Relaxed surfaces of Ru3Si3GdNa (P4/nmm)

Miller indices refer to the conventional cell with roughly a = 4.2 Å, c = 16.8 Å. A slab's termination, or an adsorbate's site, needn't be the most stable one. Unless it was free, the lattice is the bulk crystal's, which may come from another functional.

A (001) slab (2 Gd, 2 Na, 6 Ru and 6 Si atoms, net moment 14.2 μB), relaxed in r2SCAN:
16
Lattice="4.1995 0 0 0 4.1995 0 0 0 29.4064" pbc="T T F"
Na 2.1 0 7.752
Si 0 2.1 8.917
Ru 0 0 9.95
Ru 2.1 2.1 9.95
Si 2.1 0 11.055
Gd 0 2.1 12.272
Si 2.1 0 13.602
Ru 0 0 14.703
Ru 2.1 2.1 14.703
Si 0 2.1 15.804
Gd 2.1 0 17.135
Si 0 2.1 18.351
Ru 0 0 19.456
Ru 2.1 2.1 19.456
Si 2.1 0 20.49
Na 0 2.1 21.654

A (102) slab (6 Gd, 6 Na, 18 Ru and 18 Si atoms, net moment 42.9 μB), relaxed in r2SCAN with the first 28 atoms held:
48
Lattice="4.1995 0 0 0 18.0754 0 0 0 30.0514" pbc="T T F"
Ru 0 8.018 11.89
Si 2.1 17.403 12.072
Ru 2.1 13.197 12.237
Ru 0 0.301 12.583
Na 0 5.036 12.697
Gd 2.1 10.068 12.966
Gd 0 15.35 13.367
Na 2.1 2.307 13.636
Ru 2.1 7.042 13.75
Ru 0 12.221 14.096
Si 0 8.016 14.26
Ru 2.1 17.401 14.443
Si 2.1 13.195 14.607
Si 0 0.243 14.924
Si 2.1 5.149 15.127
Si 0 10.272 15.444
Ru 0 6.066 15.609
Si 2.1 15.451 15.791
Ru 2.1 11.246 15.955
Ru 0 16.425 16.302
Na 0 3.084 16.415
Gd 2.1 8.117 16.685
Gd 0 13.399 17.085
Na 2.1 0.356 17.355
Ru 2.1 5.091 17.468
Ru 0 10.27 17.815
Si 0 6.064 17.979
Ru 2.1 15.449 18.161
Si 2.1 9.352 7.738
Ru 0 10.166 8.28
Na 0 7.188 8.862
Gd 2.1 12.118 9.405
Ru 2.1 9.062 10.052
Ru 0 14.145 10.439
Si 0 10.01 10.616
Si 2.1 15.146 10.89
Si 2.1 7.118 11.395
Si 0 12.216 11.76
Si 2.1 11.251 18.291
Si 0 16.349 18.657
Si 0 8.321 19.162
Si 2.1 13.457 19.436
Ru 2.1 9.322 19.613
Ru 0 14.405 20
Gd 0 11.349 20.647
Na 2.1 16.28 21.189
Ru 2.1 13.301 21.771
Si 0 14.115 22.314

A (103) slab (8 Gd, 8 Na, 24 Ru and 24 Si atoms, net moment 57.2 μB), relaxed in r2SCAN with the first 44 atoms held:
64
Lattice="4.1995 0 0 0 20.3691 0 0 0 32.8019" pbc="T T F"
Si 2.1 2.837 11.999
Gd 0 13.189 12.13
Ru 0 9.979 12.276
Ru 0 3.652 12.64
Na 0 0.572 12.888
Si 2.1 10.844 12.957
Si 0 7.816 13.246
Na 2.1 18.088 13.314
Ru 2.1 15.008 13.562
Ru 2.1 8.681 13.926
Gd 2.1 5.471 14.072
Si 0 15.823 14.203
Ru 2.1 2.353 14.29
Si 2.1 12.846 14.532
Si 0 3.217 14.97
Ru 0 13.71 15.212
Si 2.1 0.24 15.299
Gd 0 10.591 15.43
Ru 0 7.382 15.576
Ru 0 1.054 15.94
Na 0 18.344 16.188
Si 2.1 8.246 16.256
Si 0 5.219 16.545
Na 2.1 15.49 16.614
Ru 2.1 12.411 16.862
Ru 2.1 6.083 17.226
Gd 2.1 2.874 17.372
Si 0 13.225 17.503
Ru 2.1 20.125 17.59
Si 2.1 10.248 17.832
Si 0 0.62 18.27
Ru 0 11.112 18.512
Si 2.1 18.011 18.598
Gd 0 7.994 18.73
Ru 0 4.784 18.876
Ru 0 18.826 19.24
Na 0 15.747 19.488
Si 2.1 5.649 19.556
Si 0 2.621 19.845
Na 2.1 12.893 19.914
Ru 2.1 9.813 20.162
Ru 2.1 3.486 20.526
Gd 2.1 0.277 20.672
Si 0 10.628 20.803
Ru 2.1 7.684 7.879
Si 0 8.512 8.515
Si 2.1 5.555 8.7
Ru 0 6.331 9.392
Na 0 3.281 9.538
Si 0 10.522 9.989
Ru 2.1 11.333 10.698
Gd 2.1 8.104 10.764
Ru 2.1 4.956 10.981
Si 0 5.822 11.681
Si 2.1 7.643 21.121
Ru 0 8.509 21.821
Gd 0 5.361 22.038
Ru 0 2.133 22.104
Si 2.1 2.943 22.813
Na 2.1 10.185 23.264
Ru 2.1 7.134 23.409
Si 0 7.91 24.102
Si 2.1 4.953 24.287
Ru 0 5.781 24.923

A (113) slab (8 Gd, 8 Na, 24 Ru and 24 Si atoms, net moment 55.8 μB), relaxed in r2SCAN:
64
Lattice="5.939 0 0 2.9695 18.3177 0 0 0 25.3225" pbc="T T F"
Na 1.485 5.151 7.65
Si 4.454 4.013 7.918
Si 7.424 17.024 8.328
Si 7.424 11.573 8.387
Ru 2.832 2.573 8.66
Ru 6.077 2.573 8.66
Ru 3.078 15.453 8.902
Ru 5.831 15.453 8.902
Gd 4.454 18.226 8.887
Na 4.454 7.12 8.964
Ru 3.036 9.97 9.008
Ru 5.872 9.97 9.008
Gd 4.454 12.611 8.981
Si 4.454 0.98 9.376
Si 7.424 13.79 9.502
Si 1.485 8.305 9.605
Si 1.485 2.925 10.543
Si 4.454 15.716 10.776
Si 4.454 10.132 10.86
Na 4.454 3.924 10.955
Ru 2.977 1.235 11.241
Ru 5.931 1.235 11.241
Gd 7.424 11.125 11.404
Ru 2.956 13.982 11.373
Ru 5.952 13.982 11.373
Gd 7.424 16.824 11.38
Ru 2.966 8.391 11.451
Ru 5.942 8.391 11.451
Na 1.485 5.729 11.64
Si 4.454 17.903 12.042
Si 4.454 12.308 12.12
Si 4.454 6.784 12.267
Si 4.454 1.424 13.056
Si 7.424 14.219 13.202
Si 1.485 8.623 13.28
Na 1.485 2.479 13.682
Gd 4.454 9.702 13.942
Ru 2.983 12.544 13.949
Ru 5.926 12.544 13.949
Gd 4.454 15.402 13.919
Ru 2.973 18.136 13.871
Ru 5.936 18.136 13.871
Ru 2.977 6.973 14.081
Ru 5.931 6.973 14.081
Na 4.454 4.285 14.367
Si 7.424 10.81 14.547
Si 7.424 16.394 14.463
Si 1.485 5.284 14.779
Si 4.454 18.221 15.718
Si 4.454 12.736 15.821
Si 4.454 7.228 15.946
Gd 7.424 13.916 16.341
Ru 2.903 16.556 16.315
Ru 6.006 16.556 16.315
Na 4.454 1.089 16.358
Gd 1.485 8.301 16.435
Ru 2.861 11.074 16.421
Ru 6.047 11.074 16.421
Ru 2.832 5.636 16.663
Ru 6.077 5.636 16.663
Si 4.454 14.954 16.935
Si 4.454 9.503 16.994
Si 4.454 4.195 17.405
Na 1.485 3.057 17.672
